Relaxed surfaces of CdSi2Ag2P4 (I-4)

Miller indices refer to the conventional cell with roughly a = 5.9 Å, c = 10.1 Å. A slab's termination, or an adsorbate's site, needn't be the most stable one. Unless it was free, the lattice is the bulk crystal's, which may come from another functional.

A (110) slab (6 Ag, 3 Cd, 12 P and 6 Si atoms), relaxed in r2SCAN+rVV10 with the first 9 atoms held:
27
Lattice="6.6929 0 0 -1.4623 6.5312 0 0 0 25.4188" pbc="T T F"
P 0.482 2.594 11.384
Cd 0 0 11.709
Si 2.615 3.266 11.709
P 2.805 5.494 12.034
P 3.384 2.234 13.566
Si 3.346 0 13.801
Ag 0.312 2.43 13.801
Ag 4.919 4.101 13.801
P -0.287 6.007 14.035
P 2.694 6.035 7.249
P -0.115 2.253 7.732
Ag 2.087 0.959 7.791
Cd 2.445 3.74 8.187
Si 5.942 0.157 8.299
P -0.589 5.594 9.416
Si 5.935 3.319 9.656
Ag 2.193 6.493 9.861
P 3.827 2.548 9.961
P 3.028 5.954 15.674
Si 0.004 0.045 15.901
Cd 2.732 3.325 15.905
P 0.332 2.266 16.26
Ag 2.963 0.483 17.428
Si 5.562 3.418 17.395
P -0.69 5.594 17.769
P 3.745 2.716 18.3
Ag 3.468 5.268 18.429

A (100) slab (8 Ag, 4 Cd, 16 P and 8 Si atoms), relaxed in r2SCAN+rVV10 with the first 14 atoms held:
36
Lattice="5.9167 0 0 0 10.4482 0 0 0 26.3617" pbc="T T F"
Cd 0 0 11.702
Ag 2.958 1.276 11.702
Ag 2.958 3.948 11.702
Si 0 5.224 11.702
Si 2.958 7.836 11.702
P 1.543 6.469 12.785
P 4.042 9.203 13.117
P 4.833 3.979 13.245
P 1.415 1.245 13.576
Si 2.958 0 14.66
Si 0 2.612 14.66
Cd 2.958 5.224 14.66
Ag 0 6.5 14.66
Ag 0 9.172 14.66
Ag 0.174 9.982 7.223
P 3.959 8.817 7.265
P 1.731 1.327 7.678
Cd 2.754 6.971 8.606
Si 3.124 10.292 8.706
Ag 5.721 8.116 9.217
Si 0.487 2.212 9.282
P 4.488 1.326 9.862
P 1.149 4.195 10.019
P 1.821 9.115 10.244
P 4.42 6.534 10.606
P 4.455 1.31 15.756
P 1.138 3.891 16.118
P 1.81 9.42 16.342
P 4.387 6.55 16.5
Ag 3.154 2.892 17.145
Si 2.471 7.436 17.08
Si 5.751 5.068 17.656
Cd 0.204 1.747 17.756
P 1.228 6.551 18.684
P 4.917 3.593 19.097
Ag 2.784 4.758 19.138

A (101) slab (6 Ag, 3 Cd, 12 P and 6 Si atoms), relaxed in r2SCAN+rVV10 with the first 9 atoms held:
27
Lattice="5.9167 0 0 -2.9584 6.0036 0 0 0 28.8277" pbc="T T F"
Cd 2.958 3.088 12.349
P 1.084 1.307 12.966
Ag 0 4.198 12.977
Ag 2.958 0.52 14.294
P -1.543 3.248 14.593
Si 0 1.63 14.923
P 1.875 5.79 15.652
Si 2.958 3.903 16.21
P 1.543 2.18 16.479
P 0.568 4.544 7.554
Ag 1.431 2.297 8.218
Cd 2.959 4.729 8.278
Ag 4.004 1.074 8.405
P 1.479 0.246 9.558
Si 0.027 4.526 9.751
P -1.233 2.618 10.273
Si -0.081 0.839 11.134
P 1.554 5.013 11.329
Cd 2.921 0.151 17.409
P -1.648 4.249 17.98
Ag 0.097 2.479 18.561
P 4.575 0.56 19.393
Si 3.013 4.76 19.777
P 1.901 2.909 20.431
Si 2.693 0.882 20.463
Ag -0.178 3.704 21.207
P -1.676 5.535 21.509

A (121) slab (8 Ag, 4 Cd, 16 P and 8 Si atoms), relaxed in r2SCAN+rVV10 with the first 12 atoms held:
36
Lattice="6.6929 0 0 1.153 10.6528 0 0 0 24.9232" pbc="T T F"
Cd 5.231 9.293 10.734
P 5.518 2.855 10.954
Si 3.346 2.465 11.376
Si 2.615 6.289 12.017
P 4.748 7.035 12.052
Ag 6.381 0.23 12.33
P 3.309 0.503 12.468
P 2.426 4.113 12.593
Ag 2.927 9.346 12.986
Cd 6.693 3.286 13.299
P 1.44 7.501 13.519
Si 5.962 7.111 13.941
Ag 2.383 10.648 7.211
P 6.074 1.672 7.254
Ag 3.969 0.607 8.092
P 4.075 8.878 8.177
Cd 2.295 4.419 9.049
Ag 4.384 6.556 9.15
Si 6.654 1.597 9.331
Si 2.275 8.636 9.328
P 2.269 2.012 9.418
P 1.597 6.595 10.006
P 7.569 10.078 10.079
Ag 6.075 5.242 10.859
Si 4.002 0.274 14.622
P 6.204 0.912 14.602
Ag 3.185 4.279 14.968
P 5.763 5.099 14.956
P 5.212 8.737 15.352
Cd 3.01 7.412 15.595
P 2.936 1.578 16.1
Si 0.779 1.744 16.159
Si 0.709 4.692 16.47
Ag 4.354 3.257 17.242
P 2.551 5.534 17.168
P 6.734 3.012 17.774
